Relaxed point defects in ZrTi2N3 (P-3m1)

Each is one defect in a periodic cell, named by the atoms that it adds and removes. Nearby atoms may have rearranged, and its site needn't be the most stable one. Unless it was free, the lattice is the bulk crystal's, which may come from another functional.

One interstitial H atom (HN21Ti14Zr7), relaxed in r2SCAN with the lattice free:
43
Lattice="0 0 -7.5553 -6.1791 -5.3513 0 -1.5448 8.0269 0" pbc="T T T"
H -6.178 3.564 -6.921
N -6.272 -3.519 -6.16
N -4.628 -0.912 -6.216
N -1.531 -0.883 -6.216
N -6.176 1.672 -6.16
N -3.105 1.784 -6.216
N -4.54 4.511 -6.16
N -1.543 4.456 -6.208
Ti -6.182 -1.772 -4.997
Ti -3.079 -1.782 -4.999
Ti -4.633 0.878 -4.999
Ti -1.552 0.893 -4.999
Ti -6.178 3.564 -5.039
Ti -3.072 3.56 -4.997
Ti -1.554 6.228 -4.997
N -4.633 -2.683 -3.825
N -6.177 -0.014 -3.803
N -3.088 -0.004 -3.805
N -7.719 2.674 -3.825
N -4.636 2.674 -3.825
N -1.552 2.677 -3.803
N -3.079 5.353 -3.803
Ti -6.183 -3.569 -2.627
Ti -4.625 -0.9 -2.607
Ti -1.543 -0.887 -2.607
Ti -6.176 1.775 -2.627
Ti -3.095 1.776 -2.607
Ti -4.629 4.459 -2.627
Ti -1.543 4.456 -2.604
N -6.178 3.564 -1.538
N -6.17 -1.798 -1.408
N -3.097 -1.794 -1.404
N -4.634 0.899 -1.404
N -1.533 0.883 -1.404
N -3.101 3.562 -1.408
N -1.538 6.252 -1.408
Zr -4.636 -2.705 -0.034
Zr -6.175 -0.009 -0.034
Zr -3.088 -0.004 -0.033
Zr -7.698 2.682 -0.034
Zr -4.654 2.688 -0.034
Zr -1.549 2.672 -0.034
Zr -3.085 5.353 -0.034
